Relaxed point defects in Rb2PbBr4 (Pbam)

Each is one defect in a periodic cell, named by the atoms that it adds and removes. Nearby atoms may have rearranged, and its site needn't be the most stable one. Unless it was free, the lattice is the bulk crystal's, which may come from another functional.

One Br vacancy (Br31Pb8Rb16, charge +1), relaxed in r2SCAN+rVV10:
55
Lattice="-8.5093 0 9.3584 -8.5093 0 -9.3584 0 -13.3401 0" pbc="T T T"
Br -9.634 -10.585 -7.016
Br -7.341 -2.663 -7.048
Pb -8.673 -0.025 -6.761
Rb -12.059 -10.888 -4.667
Rb -7.767 -9.034 -4.685
Br -10.887 -7.429 -4.687
Br -6.132 -5.955 -4.715
Rb -9.179 -4.348 -4.713
Rb -5.008 -2.463 -4.663
Br -10.477 -0.73 -4.652
Br -6.642 -12.642 -4.609
Br -9.608 -10.596 -2.371
Pb -12.752 -6.727 -2.351
Br -11.579 -3.998 -2.401
Br -13.982 -9.513 -2.254
Br -5.403 -9.411 -2.328
Pb -4.269 -6.655 -2.34
Br -3.071 -3.91 -2.348
Br -7.382 -2.757 -2.325
Pb -8.5 -0.009 -2.256
Br -6.619 -12.619 0.002
Rb -3.514 -10.938 0
Rb -11.907 -10.82 0.003
Rb -7.78 -9.017 0.001
Rb -16.394 -8.843 0.001
Br -10.866 -7.407 0.001
Br -2.412 -7.35 0.001
Br -14.622 -5.901 -0.001
Br -6.136 -5.923 -0.001
Rb -9.228 -4.325 -0.003
Rb -0.71 -4.237 -0.001
Rb -13.414 -2.596 -0.002
Rb -4.932 -2.389 -0.001
Br -10.496 -0.692 -0.004
Br -1.78 -0.671 -0.002
Br -13.984 -9.511 2.254
Br -5.4 -9.41 2.326
Pb -12.752 -6.725 2.35
Pb -4.269 -6.654 2.339
Br -3.07 -3.908 2.349
Br -7.383 -2.758 2.318
Pb -8.502 -0.011 2.254
Br -9.606 -10.596 2.377
Br -11.577 -3.997 2.398
Br -6.643 -12.643 4.604
Br -10.487 -0.725 4.645
Rb -12.06 -10.883 4.669
Rb -7.764 -9.036 4.686
Br -10.887 -7.429 4.684
Br -6.132 -5.956 4.718
Rb -9.179 -4.35 4.711
Rb -5.009 -2.46 4.659
Pb -8.678 -0.026 6.758
Br -9.633 -10.583 7.02
Br -7.343 -2.661 7.042

One Br vacancy (Br31Pb8Rb16, charge -1), relaxed in r2SCAN+rVV10:
55
Lattice="-8.5093 0 9.3584 -8.5093 0 -9.3584 0 -13.3401 0" pbc="T T T"
Pb -8.32 -13.223 -7.61
Br -7.311 -2.734 -7.169
Br -9.672 -10.53 -7.118
Rb -9.245 -4.11 -4.765
Br -6.605 -12.617 -4.697
Rb -12.014 -11.044 -4.731
Rb -7.783 -9.15 -4.737
Br -10.845 -7.356 -4.725
Br -6.2 -5.989 -4.738
Rb -5.038 -2.389 -4.747
Br -10.567 -0.771 -4.293
Pb -8.483 -13.317 -2.424
Br -9.663 -10.542 -2.358
Br -5.397 -9.384 -2.372
Pb -12.747 -6.764 -2.353
Pb -4.291 -6.636 -2.368
Br -11.624 -4.058 -2.355
Br -7.37 -2.775 -2.357
Br -13.904 -9.555 -2.288
Br -3.177 -3.876 -2.334
Br -6.562 -12.595 -0.002
Rb -11.976 -11.022 0.004
Rb -3.582 -10.947 0.001
Rb -7.756 -9.115 0
Rb -16.317 -8.938 0.004
Br -10.847 -7.431 -0.001
Br -2.42 -7.335 -0.002
Br -14.606 -5.962 0.002
Br -6.191 -5.969 0.001
Rb -9.239 -4.27 -0.005
Rb -0.764 -4.282 -0.003
Rb -13.353 -2.403 -0.003
Rb -5.052 -2.365 -0.002
Br -1.993 -0.755 0.001
Br -10.339 -0.726 -0.001
Br -13.905 -9.552 2.293
Br -11.621 -4.06 2.348
Br -3.178 -3.88 2.333
Br -7.375 -2.773 2.346
Pb -8.484 -13.314 2.418
Br -9.662 -10.537 2.365
Br -5.398 -9.39 2.371
Pb -12.746 -6.763 2.351
Pb -4.291 -6.641 2.367
Br -10.577 -0.759 4.274
Br -6.609 -12.619 4.698
Rb -12.011 -11.035 4.738
Rb -7.78 -9.152 4.744
Br -10.844 -7.354 4.726
Br -6.201 -5.993 4.736
Rb -5.041 -2.388 4.738
Rb -9.245 -4.104 4.76
Br -9.666 -10.534 7.127
Br -7.309 -2.737 7.161
Pb -8.316 -13.227 7.614

One Rb vacancy (Br32Pb8Rb15, charge -1), relaxed in r2SCAN+rVV10:
55
Lattice="-8.5093 0 9.3584 -8.5093 0 -9.3584 0 -13.3401 0" pbc="T T T"
Pb -8.5 -13.296 -7.061
Br -9.657 -10.624 -7.035
Br -7.379 -2.768 -7.028
Rb -7.812 -9.036 -4.779
Br -6.607 -12.632 -4.668
Rb -12.044 -10.941 -4.68
Br -10.888 -7.38 -4.728
Br -6.165 -5.933 -4.715
Rb -9.235 -4.281 -4.691
Rb -4.981 -2.408 -4.696
Br -10.396 -0.725 -4.668
Br -5.449 -9.41 -2.368
Br -11.588 -3.904 -2.355
Pb -8.514 -13.33 -2.347
Br -9.649 -10.583 -2.347
Br -13.907 -9.394 -2.323
Pb -12.798 -6.696 -2.327
Pb -4.277 -6.668 -2.336
Br -3.099 -3.913 -2.322
Br -7.356 -2.75 -2.341
Br -15.074 -12.734 -0.003
Br -6.601 -12.608 -0.001
Rb -12.098 -10.926 -0.001
Rb -3.495 -10.871 -0.003
Rb -7.798 -9.06 0
Br -10.851 -7.392 -0.012
Br -2.47 -7.415 -0.015
Br -14.55 -5.872 -0.001
Br -6.202 -5.936 0
Rb -0.673 -4.417 -0.004
Rb -9.248 -4.265 -0.002
Rb -13.482 -2.45 -0.001
Rb -4.969 -2.372 -0.002
Br -10.407 -0.699 0.001
Br -1.903 -0.71 -0.001
Br -13.912 -9.402 2.318
Pb -12.797 -6.706 2.307
Pb -4.272 -6.674 2.312
Br -3.099 -3.918 2.316
Br -7.358 -2.746 2.333
Pb -8.513 -13.326 2.351
Br -9.652 -10.576 2.352
Br -5.445 -9.413 2.361
Br -11.591 -3.914 2.355
Br -6.605 -12.63 4.67
Rb -12.045 -10.942 4.683
Br -10.885 -7.383 4.727
Br -6.163 -5.935 4.687
Rb -9.232 -4.284 4.686
Rb -4.978 -2.407 4.687
Br -10.398 -0.726 4.662
Rb -7.807 -9.037 4.778
Br -9.649 -10.628 7.038
Br -7.372 -2.776 7.019
Pb -8.5 -13.304 7.062

One Pb vacancy (Br32Pb7Rb16, charge -2), relaxed in r2SCAN+rVV10:
55
Lattice="-8.5093 0 9.3584 -8.5093 0 -9.3584 0 -13.3401 0" pbc="T T T"
Br -9.755 -10.336 -7.016
Br -7.258 -3.006 -7.017
Rb -11.97 -11.018 -4.708
Rb -7.726 -9.246 -4.696
Rb -9.291 -4.091 -4.695
Rb -5.042 -2.326 -4.705
Br -10.798 -7.271 -4.619
Br -6.213 -6.062 -4.619
Br -6.47 -12.61 -4.253
Br -10.535 -0.731 -4.264
Br -13.846 -9.409 -2.412
Br -3.163 -3.933 -2.41
Br -9.641 -10.544 -2.298
Br -5.34 -9.408 -2.265
Pb -12.763 -6.668 -2.344
Pb -4.251 -6.67 -2.343
Br -11.68 -3.928 -2.261
Br -7.374 -2.798 -2.302
Pb -8.508 -0.002 -2.318
Br -14.993 -12.608 -0.414
Br -2.031 -0.726 -0.428
Br -2.289 -7.278 -0.058
Br -14.729 -6.069 -0.061
Rb -12.024 -10.998 -0.04
Rb -3.461 -11.017 0.033
Rb -16.233 -9.252 0.022
Rb -7.764 -9.066 0.015
Br -10.879 -7.372 0.039
Br -6.136 -5.965 0.039
Rb -9.252 -4.272 0.013
Rb -0.78 -4.09 0.022
Rb -13.555 -2.317 0.036
Rb -4.99 -2.345 -0.043
Br -6.576 -12.582 0.123
Br -10.44 -0.758 0.126
Br -9.663 -10.571 2.343
Br -13.8 -9.451 2.342
Br -5.387 -9.406 2.34
Pb -4.147 -6.717 2.336
Pb -12.869 -6.619 2.336
Br -11.626 -3.931 2.342
Br -3.212 -3.888 2.342
Br -7.351 -2.771 2.339
Pb -8.506 -0.001 2.338
Br -6.577 -12.583 4.558
Br -10.878 -7.373 4.637
Br -6.138 -5.966 4.641
Br -10.436 -0.757 4.556
Rb -12.021 -10.994 4.726
Rb -7.763 -9.065 4.669
Rb -9.251 -4.273 4.668
Rb -4.992 -2.344 4.722
Pb -8.507 -13.338 6.999
Br -9.64 -10.543 6.986
Br -7.374 -2.794 6.984

One interstitial Br atom (Br33Pb8Rb16, charge +1), loosely relaxed in r2SCAN+rVV10:
57
Lattice="-8.5093 0 9.3584 -8.5093 0 -9.3584 0 -13.3401 0" pbc="T T T"
Br -9.632 -10.668 -7.013
Br -7.492 -2.823 -7.011
Pb -8.795 -0.168 -6.765
Br -6.664 -12.651 -4.778
Rb -7.785 -9.005 -4.727
Br -10.887 -7.411 -4.658
Br -6.132 -5.923 -4.682
Rb -5.053 -2.454 -4.748
Rb -11.987 -10.832 -4.603
Rb -9.24 -4.366 -4.609
Br -10.549 -0.707 -4.459
Br -5.401 -9.391 -2.378
Pb -4.262 -6.642 -2.37
Br -3.072 -3.857 -2.408
Pb -8.429 -13.298 -2.327
Br -9.549 -10.55 -2.334
Br -13.901 -9.284 -2.299
Pb -12.742 -6.588 -2.313
Br -11.575 -3.851 -2.269
Br -7.371 -2.721 -2.349
Br -14.67 -12.71 -1.481
Br -6.528 -12.612 -0.05
Rb -3.53 -10.874 0.009
Rb -11.9 -10.749 -0.002
Rb -16.361 -9.031 -0.014
Rb -7.738 -8.97 0.003
Br -2.404 -7.443 -0.014
Br -10.849 -7.342 -0.003
Br -14.676 -5.931 -0.005
Br -6.106 -5.912 0.018
Rb -0.792 -4.385 0.013
Rb -9.173 -4.275 0.014
Rb -13.59 -2.512 -0.004
Rb -4.994 -2.47 -0.001
Br -2.002 -0.737 0.054
Br -10.324 -0.637 0.067
Br -14.596 -12.7 1.039
Pb -8.476 -13.273 2.171
Br -13.93 -9.313 2.292
Pb -12.769 -6.612 2.317
Br -11.607 -3.883 2.281
Br -9.57 -10.524 2.365
Br -5.445 -9.469 2.419
Pb -4.258 -6.69 2.369
Br -3.112 -3.935 2.394
Br -7.369 -2.672 2.362
Br -10.584 -0.708 4.309
Rb -12.072 -10.881 4.603
Rb -9.244 -4.389 4.58
Br -10.906 -7.422 4.674
Br -6.127 -5.924 4.672
Rb -5.022 -2.505 4.749
Rb -7.813 -8.973 4.764
Br -6.525 -12.669 5.199
Pb -9.082 -0.339 6.821
Br -9.645 -10.766 6.996
Br -7.508 -2.858 6.997

One interstitial Br atom (Br33Pb8Rb16, charge -1), loosely relaxed in r2SCAN+rVV10:
57
Lattice="-8.5093 0 9.3584 -8.5093 0 -9.3584 0 -13.3401 0" pbc="T T T"
Pb -8.502 -13.33 -7.024
Br -9.727 -10.582 -7.019
Br -7.35 -2.755 -7.026
Br -6.614 -12.492 -4.821
Rb -4.875 -2.273 -4.769
Rb -12.09 -11.027 -4.659
Rb -7.793 -9.072 -4.707
Br -10.856 -7.361 -4.677
Br -6.149 -5.954 -4.694
Rb -9.239 -4.227 -4.677
Br -10.38 -0.737 -4.666
Pb -8.329 -13.271 -2.412
Br -9.667 -10.575 -2.36
Br -5.389 -9.44 -2.376
Pb -4.259 -6.668 -2.356
Br -11.674 -3.941 -2.369
Br -7.243 -2.738 -2.434
Br -13.902 -9.438 -2.315
Pb -12.77 -6.668 -2.323
Br -3.167 -3.939 -2.312
Br -10.248 -0.876 -0.482
Rb -9.184 -4.264 -0.1
Rb -12.009 -10.967 0.018
Rb -3.579 -11.028 -0.024
Rb -16.303 -9.074 0.023
Rb -7.747 -9.09 -0.03
Br -10.847 -7.375 -0.029
Br -2.346 -7.361 -0.005
Br -14.659 -5.954 0.013
Br -6.145 -5.959 0.009
Rb -0.732 -4.226 -0.008
Rb -5.02 -2.324 0.035
Br -1.876 -0.739 -0.016
Br -6.712 -12.602 0.071
Br -15.125 -12.493 0.13
Rb -13.384 -2.275 0.08
Br -9.583 -10.497 2.336
Br -13.887 -9.352 2.336
Br -5.362 -9.398 2.337
Pb -12.734 -6.651 2.339
Pb -4.235 -6.663 2.341
Br -11.488 -3.962 2.338
Br -3.123 -3.893 2.34
Br -7.477 -2.697 2.335
Pb -9.155 -0.109 2.331
Br -12.166 -0.045 2.333
Br -6.712 -12.605 4.609
Rb -5.02 -2.324 4.639
Rb -12.005 -10.969 4.652
Rb -7.751 -9.09 4.702
Br -10.845 -7.373 4.704
Br -6.146 -5.959 4.668
Rb -9.186 -4.262 4.773
Br -10.244 -0.874 5.149
Br -9.666 -10.578 7.039
Pb -8.333 -13.275 7.083
Br -7.243 -2.741 7.103

One interstitial Rb atom (Br32Pb8Rb17, charge +1), relaxed in r2SCAN+rVV10:
57
Lattice="-8.5093 0 9.3584 -8.5093 0 -9.3584 0 -13.3401 0" pbc="T T T"
Pb -8.561 -13.318 -7.019
Br -9.639 -10.575 -7.022
Br -7.194 -2.644 -7.025
Rb -9.158 -4.288 -4.755
Rb -12.046 -10.945 -4.712
Rb -7.735 -9.035 -4.731
Br -10.863 -7.408 -4.701
Br -6.133 -5.984 -4.682
Br -10.38 -0.721 -4.709
Br -6.531 -12.666 -4.617
Rb -5.031 -2.641 -4.459
Br -14.002 -9.376 -2.461
Br -11.529 -3.958 -2.454
Br -9.566 -10.569 -2.44
Pb -12.765 -6.667 -2.445
Br -7.451 -2.771 -2.251
Pb -8.51 -0.001 -2.339
Br -5.493 -9.377 -2.232
Pb -4.255 -6.668 -2.235
Br -3.017 -3.959 -2.23
Rb -11.99 -10.704 -0.238
Rb -13.54 -2.631 -0.231
Br -15.04 -12.664 -0.069
Br -10.493 -0.675 -0.062
Br -6.646 -12.616 0.026
Rb -3.535 -10.948 0.021
Rb -16.243 -9.033 0.041
Br -10.888 -7.359 -0.008
Br -2.354 -7.411 0.015
Br -14.639 -5.98 -0.002
Br -6.157 -5.929 0.016
Rb -9.282 -4.305 0.039
Rb -4.976 -2.391 0.02
Br -1.871 -0.722 0.025
Rb -7.865 -9.051 0.067
Rb -0.646 -4.289 0.068
Rb -12.768 -13.322 2.335
Br -9.83 -10.698 2.335
Br -13.808 -9.532 2.333
Br -5.425 -9.415 2.33
Pb -12.764 -6.673 2.34
Pb -4.255 -6.668 2.34
Br -3.086 -3.922 2.336
Br -11.72 -3.823 2.335
Br -7.382 -2.762 2.333
Pb -8.463 -0.023 2.34
Rb -7.863 -9.05 4.599
Rb -9.282 -4.305 4.63
Rb -4.975 -2.393 4.649
Br -6.644 -12.617 4.653
Br -10.886 -7.358 4.679
Br -6.156 -5.928 4.658
Br -10.494 -0.675 4.734
Rb -11.987 -10.7 4.906
Br -7.451 -2.77 6.919
Pb -8.513 -0.001 7.018
Br -9.564 -10.568 7.113

One interstitial Pb atom (Br32Pb9Rb16, charge +2), loosely relaxed in r2SCAN+rVV10:
57
Lattice="-8.5093 0 9.3584 -8.5093 0 -9.3584 0 -13.3401 0" pbc="T T T"
Pb -8.494 -0.071 -7.08
Br -9.659 -10.65 -7.002
Br -7.367 -2.814 -7.046
Rb -4.896 -2.507 -4.828
Br -10.471 -0.774 -4.764
Br -6.624 -12.676 -4.711
Rb -12.093 -10.961 -4.738
Rb -7.816 -9.048 -4.734
Br -10.979 -7.498 -4.744
Br -6.098 -6.016 -4.744
Rb -9.231 -4.406 -4.743
Pb -8.575 -0.153 -2.592
Br -11.695 -3.97 -2.481
Br -7.269 -2.749 -2.505
Pb -12.829 -6.71 -2.384
Pb -4.259 -6.739 -2.367
Br -9.6 -10.598 -2.309
Br -5.492 -9.607 -2.296
Br -13.846 -9.506 -2.281
Br -3.198 -4.05 -2.31
Rb -9.271 -4.129 -0.282
Pb -7.595 -9.831 -0.199
Br -10.87 -7.459 -0.201
Br -6.669 -12.594 -0.081
Br -6.238 -6.054 -0.109
Br -15.125 -12.687 -0.027
Rb -12.05 -11.062 0.008
Rb -16.311 -9.125 -0.001
Br -2.414 -7.483 -0.033
Br -14.661 -6.017 0.022
Rb -0.733 -4.366 0.005
Rb -5.012 -2.445 -0.021
Br -10.367 -0.752 -0.029
Br -1.906 -0.847 -0.018
Rb -3.484 -11.074 0.055
Rb -13.402 -2.491 0.051
Br -9.532 -10.473 2.173
Br -5.645 -9.482 2.152
Rb -8.598 -6.898 2.184
Br -13.918 -9.535 2.329
Pb -12.825 -6.79 2.273
Pb -4.243 -6.707 2.27
Br -11.397 -4.155 2.301
Br -3.174 -4.024 2.317
Br -7.458 -2.83 2.275
Pb -8.59 -0.137 2.394
Br -6.646 -12.701 4.638
Rb -12.004 -10.987 4.635
Br -6.296 -6.113 4.568
Rb -5.049 -2.432 4.62
Br -10.426 -0.756 4.625
Br -10.826 -7.501 4.705
Rb -7.735 -9.368 4.845
Rb -9.241 -4.184 4.85
Br -9.72 -10.712 7.073
Br -7.289 -2.803 7.102
Pb -8.484 -0.092 7.097

One interstitial Pb atom (Br32Pb9Rb16, charge +1, atomic moments summing to 0.5 μB), loosely relaxed in r2SCAN+rVV10:
57
Lattice="-8.5093 0 9.3584 -8.5093 0 -9.3584 0 -13.3401 0" pbc="T T T"
Br -9.602 -10.606 -6.994
Br -7.335 -2.798 -7.042
Pb -8.529 -0.054 -7.044
Rb -12.174 -10.971 -4.88
Br -10.519 -0.722 -4.87
Br -6.643 -12.597 -4.764
Br -10.97 -7.409 -4.78
Rb -7.808 -8.98 -4.709
Rb -9.216 -4.258 -4.657
Rb -4.964 -2.438 -4.709
Br -6.122 -5.949 -4.605
Pb -8.585 -13.209 -2.498
Pb -12.91 -6.681 -2.457
Br -11.748 -3.939 -2.471
Br -9.872 -10.354 -2.436
Br -13.872 -9.485 -2.356
Pb -4.233 -6.799 -2.371
Br -7.338 -2.519 -2.378
Br -5.488 -9.694 -2.298
Br -3.169 -4.133 -2.344
Pb -7.598 -10.702 -0.45
Br -6.116 -5.918 -0.25
Rb -9.328 -4.081 -0.23
Br -11.049 -7.323 -0.13
Br -14.739 -5.995 -0.09
Br -15.127 -12.647 -0.016
Rb -12.098 -10.99 0.007
Rb -16.288 -9.136 -0.034
Br -2.357 -7.469 -0.016
Rb -0.737 -4.325 0.009
Rb -4.958 -2.58 -0.006
Rb -13.451 -2.375 -0.023
Br -1.924 -0.847 0.016
Br -10.306 -0.664 -0.027
Rb -3.416 -11.006 0.066
Br -6.051 -12.935 0.961
Rb -8.367 -7.385 1.821
Br -9.504 -10.7 2.149
Br -5.595 -9.371 2.105
Br -13.907 -9.396 2.332
Pb -4.223 -6.698 2.259
Pb -12.864 -6.625 2.265
Br -11.537 -3.939 2.302
Br -7.443 -3.018 2.313
Br -3.101 -4.004 2.366
Pb -8.524 -0.282 2.506
Br -10.791 -7.497 4.423
Br -6.349 -6.177 4.504
Rb -12.01 -11.001 4.578
Rb -5.041 -2.388 4.57
Br -6.697 -12.72 4.787
Rb -7.747 -9.4 4.757
Rb -9.281 -4.334 4.772
Br -10.461 -0.811 4.809
Br -9.724 -10.674 7.021
Br -7.345 -2.822 7.015
Pb -8.545 -0.109 7.127

Br in place of one Rb atom (Br33Pb8Rb15, charge +2), loosely relaxed in r2SCAN+rVV10:
56
Lattice="-8.5093 0 9.3584 -8.5093 0 -9.3584 0 -13.3401 0" pbc="T T T"
Br -9.363 -10.26 -7.505
Pb -8.428 -0.131 -7.082
Br -7.336 -2.719 -7.029
Br -6.642 -12.52 -4.764
Br -6.081 -5.913 -4.835
Br -10.382 -0.646 -4.778
Rb -12.104 -10.957 -4.676
Rb -7.83 -8.975 -4.682
Br -10.945 -7.489 -4.714
Rb -9.19 -4.361 -4.731
Rb -4.939 -2.333 -4.637
Pb -8.514 -13.302 -2.371
Br -9.752 -10.541 -2.367
Br -5.446 -9.396 -2.394
Br -11.562 -3.995 -2.394
Br -7.394 -2.69 -2.397
Pb -12.697 -6.566 -2.303
Pb -4.301 -6.621 -2.273
Br -3.068 -3.933 -2.307
Br -14.469 -9.261 -1.858
Br -14.962 -12.898 0
Br -6.68 -12.612 -0.016
Rb -12.058 -11.047 -0.013
Rb -3.667 -10.974 -0.035
Br -16.23 -9.69 -0.035
Rb -7.808 -9.099 -0.001
Br -2.52 -7.441 -0.03
Br -6.198 -5.951 -0.002
Rb -0.663 -4.476 0.021
Rb -9.178 -4.239 0
Rb -13.339 -2.459 0.021
Rb -4.993 -2.398 0.007
Br -10.34 -0.747 0.001
Br -1.868 -0.708 0.016
Br -10.859 -7.364 0.071
Br -14.39 -5.735 0.065
Br -14.356 -9.008 1.755
Br -9.766 -10.574 2.339
Pb -4.293 -6.654 2.314
Br -3.085 -3.962 2.325
Pb -8.503 -13.315 2.352
Br -5.423 -9.444 2.367
Pb -12.682 -6.602 2.353
Br -11.569 -4.039 2.432
Br -7.392 -2.705 2.397
Rb -7.864 -9.02 4.628
Rb -12.072 -10.935 4.701
Br -10.947 -7.453 4.675
Rb -4.935 -2.367 4.656
Br -10.379 -0.654 4.743
Br -6.639 -12.573 4.76
Br -6.108 -5.98 4.801
Rb -9.165 -4.361 4.753
Br -7.293 -2.804 7.064
Pb -8.421 -0.173 7.077
Br -9.482 -10.461 7.307

Br in place of one Rb atom (Br33Pb8Rb15, charge +4), loosely relaxed in r2SCAN+rVV10:
56
Lattice="-8.5093 0 9.3584 -8.5093 0 -9.3584 0 -13.3401 0" pbc="T T T"
Br -9.663 -11.064 -6.953
Br -7.431 -2.646 -7.01
Pb -8.533 -0.149 -6.994
Br -6.779 -12.672 -5.006
Br -6.103 -5.891 -4.9
Br -10.212 -0.878 -4.891
Rb -7.917 -9.015 -4.762
Rb -12.122 -11.06 -4.679
Rb -9.158 -4.375 -4.681
Rb -4.926 -2.382 -4.61
Br -10.995 -7.342 -4.494
Br -5.447 -9.478 -2.494
Br -9.716 -10.66 -2.39
Br -13.728 -9.036 -2.438
Pb -4.318 -6.681 -2.361
Pb -12.675 -6.592 -2.404
Br -11.594 -4.083 -2.378
Br -3.112 -3.972 -2.254
Br -7.376 -2.749 -2.339
Pb -8.474 -0.002 -2.177
Br -10.926 -7.358 -0.38
Br -14.349 -5.811 -0.351
Br -16.229 -9.508 -0.109
Rb -7.753 -9.131 -0.084
Rb -0.635 -4.576 -0.052
Rb -12.14 -10.954 -0.048
Rb -3.587 -10.934 -0.039
Br -2.567 -7.497 -0.015
Br -6.204 -5.96 -0.02
Rb -13.414 -2.419 -0.005
Br -10.39 -0.751 -0.041
Br -6.662 -12.637 0.076
Rb -9.181 -4.251 0.056
Rb -5.012 -2.445 0.073
Br -1.737 -0.831 0.302
Br -15.19 -12.875 0.408
Br -14.485 -9.17 1.786
Pb -4.313 -6.636 2.15
Br -9.71 -10.525 2.258
Pb -12.719 -6.582 2.334
Br -3.014 -3.988 2.323
Pb -8.564 -13.302 2.392
Br -5.397 -9.394 2.365
Br -11.617 -3.954 2.372
Br -7.421 -2.706 2.458
Rb -12.188 -10.868 4.447
Rb -7.82 -8.943 4.645
Br -10.975 -7.45 4.622
Rb -4.931 -2.332 4.626
Br -6.706 -12.528 4.792
Rb -9.247 -4.314 4.776
Br -10.442 -0.544 4.87
Br -5.935 -5.814 4.978
Br -7.359 -2.622 7.032
Pb -8.475 -0.009 7.025
Br -9.34 -10.212 7.4

Br in place of one Rb atom (Br33Pb8Rb15, charge -2), loosely relaxed in r2SCAN+rVV10:
56
Lattice="-8.5093 0 9.3584 -8.5093 0 -9.3584 0 -13.3401 0" pbc="T T T"
Br -9.628 -10.664 -7.091
Pb -8.521 -0.014 -7.061
Br -7.438 -2.779 -6.93
Rb -7.819 -9.04 -4.81
Br -10.868 -7.448 -4.811
Br -6.626 -12.707 -4.658
Rb -11.986 -10.915 -4.718
Br -6.167 -5.962 -4.641
Rb -9.305 -4.385 -4.611
Rb -5.005 -2.506 -4.642
Br -10.424 -0.733 -4.627
Br -5.504 -9.478 -2.352
Br -9.61 -10.612 -2.34
Br -13.814 -9.499 -2.345
Pb -4.266 -6.737 -2.282
Br -11.716 -4.006 -2.296
Br -3.099 -3.96 -2.293
Br -7.415 -2.792 -2.307
Pb -8.524 -0.022 -2.324
Pb -13.619 -6.594 -2.176
Br -2.412 -7.567 -0.116
Br -6.596 -12.683 0.011
Rb -12.047 -10.904 0.029
Rb -3.507 -10.922 -0.022
Rb -7.842 -9.016 0.036
Br -6.206 -5.949 -0.008
Rb -0.635 -4.489 0.003
Rb -9.308 -4.36 0.009
Rb -5.004 -2.472 0.022
Br -1.913 -0.768 -0.012
Br -10.412 -0.705 0.03
Br -15.063 -12.766 0.056
Br -10.928 -7.43 0.058
Rb -13.425 -2.46 0.151
Br -14.492 -5.732 0.566
Br -5.449 -9.467 2.338
Br -13.913 -9.441 2.325
Pb -4.103 -6.771 2.26
Br -3.038 -3.944 2.287
Br -7.412 -2.781 2.346
Br -9.637 -10.628 2.396
Pb -8.501 -0.041 2.391
Pb -12.62 -6.795 2.469
Br -11.484 -3.95 2.498
Br -5.997 -5.869 4.285
Rb -4.94 -2.47 4.648
Br -6.564 -12.692 4.674
Rb -12.088 -11.015 4.682
Br -10.382 -0.799 4.694
Rb -7.767 -9.099 4.8
Rb -9.121 -4.475 4.821
Br -10.881 -7.57 4.861
Br -9.665 -10.756 7.003
Br -7.987 -6.74 7.145
Br -7.235 -2.797 7.075
Pb -8.47 -0.047 7.068

Br in place of one Rb atom (Br33Pb8Rb15, charge +1, atomic moments summing to 0.8 μB), relaxed in r2SCAN+rVV10:
56
Lattice="-8.5093 0 9.3584 -8.5093 0 -9.3584 0 -13.3401 0" pbc="T T T"
Br -9.351 -10.251 -7.461
Pb -8.433 -0.054 -7.152
Br -7.38 -2.712 -7.029
Rb -7.791 -8.962 -4.75
Br -6.076 -5.859 -4.8
Br -10.41 -0.62 -4.788
Br -6.677 -12.568 -4.739
Rb -12.097 -10.904 -4.676
Br -10.961 -7.477 -4.69
Rb -9.216 -4.35 -4.722
Rb -4.964 -2.344 -4.661
Pb -8.535 -13.298 -2.389
Br -9.73 -10.536 -2.365
Br -5.444 -9.367 -2.411
Br -11.582 -4 -2.375
Br -7.393 -2.702 -2.388
Pb -12.765 -6.604 -2.256
Pb -4.305 -6.618 -2.283
Br -3.083 -3.901 -2.31
Br -14.477 -9.267 -1.826
Br -15 -12.914 -0.055
Br -6.641 -12.583 -0.071
Rb -3.562 -10.889 -0.073
Rb -12.106 -10.995 0.014
Br -16.224 -9.573 0.037
Rb -7.804 -9.081 -0.014
Br -10.847 -7.352 0.049
Br -2.543 -7.423 -0.024
Br -6.216 -5.928 0.012
Rb -0.673 -4.481 0.014
Rb -9.194 -4.225 0.003
Rb -13.391 -2.486 0.013
Rb -4.98 -2.361 -0.005
Br -10.357 -0.74 -0.003
Br -1.886 -0.711 -0.001
Br -14.43 -5.795 0.12
Pb -8.478 -13.315 2.316
Br -9.701 -10.601 2.334
Pb -4.317 -6.658 2.33
Br -3.104 -3.944 2.326
Br -5.45 -9.442 2.358
Br -13.737 -9.223 2.394
Pb -12.657 -6.605 2.391
Br -11.535 -3.901 2.407
Br -7.339 -2.72 2.367
Rb -12.122 -11.066 4.63
Br -10.324 -0.813 4.628
Br -6.624 -12.593 4.735
Rb -7.882 -9.046 4.713
Br -10.905 -7.359 4.738
Rb -9.174 -4.304 4.731
Rb -4.947 -2.371 4.693
Br -6.14 -5.971 4.795
Br -9.773 -10.788 6.858
Pb -8.511 -0.066 7.01
Br -7.325 -2.815 7.072

Br in place of one Rb atom (Br33Pb8Rb15, charge +3, atomic moments summing to 0.8 μB), relaxed in r2SCAN+rVV10:
56
Lattice="-8.5093 0 9.3584 -8.5093 0 -9.3584 0 -13.3401 0" pbc="T T T"
Br -7.37 -2.754 -7.033
Pb -8.534 -0.153 -6.992
Br -9.712 -10.973 -6.943
Br -6.724 -12.649 -4.857
Br -6.107 -5.923 -4.859
Rb -7.915 -9.045 -4.766
Rb -12.118 -11.085 -4.675
Rb -9.154 -4.366 -4.688
Br -10.27 -0.905 -4.72
Br -10.981 -7.36 -4.637
Rb -4.931 -2.368 -4.63
Br -5.449 -9.463 -2.461
Br -13.733 -9.105 -2.451
Br -9.716 -10.66 -2.381
Pb -4.316 -6.68 -2.374
Pb -12.67 -6.596 -2.402
Br -11.574 -4.014 -2.396
Br -3.111 -3.976 -2.279
Br -7.356 -2.75 -2.328
Pb -8.488 -0.013 -2.252
Br -10.9 -7.375 -0.254
Br -14.368 -5.78 -0.255
Rb -12.156 -10.961 -0.05
Br -16.239 -9.499 -0.101
Rb -7.783 -9.114 -0.076
Rb -3.578 -10.955 -0.029
Br -2.571 -7.479 -0.003
Br -6.188 -5.939 0
Rb -0.636 -4.544 -0.043
Rb -9.198 -4.253 0.04
Rb -13.401 -2.414 -0.013
Br -10.371 -0.738 -0.017
Br -6.671 -12.621 0.072
Rb -4.984 -2.406 0.052
Br -1.811 -0.821 0.136
Br -15.127 -12.87 0.272
Br -14.496 -9.172 1.79
Pb -4.297 -6.642 2.196
Br -9.715 -10.532 2.275
Pb -12.739 -6.577 2.288
Br -3.044 -3.985 2.317
Pb -8.557 -13.295 2.394
Br -5.405 -9.371 2.356
Br -11.602 -3.955 2.378
Br -7.418 -2.695 2.421
Rb -12.192 -10.884 4.479
Br -10.972 -7.459 4.638
Rb -4.949 -2.332 4.637
Rb -7.812 -8.946 4.666
Br -6.707 -12.535 4.76
Rb -9.229 -4.324 4.758
Br -10.424 -0.552 4.847
Br -5.968 -5.827 4.855
Br -7.364 -2.648 7.025
Pb -8.458 -0.017 7.113
Br -9.349 -10.206 7.408
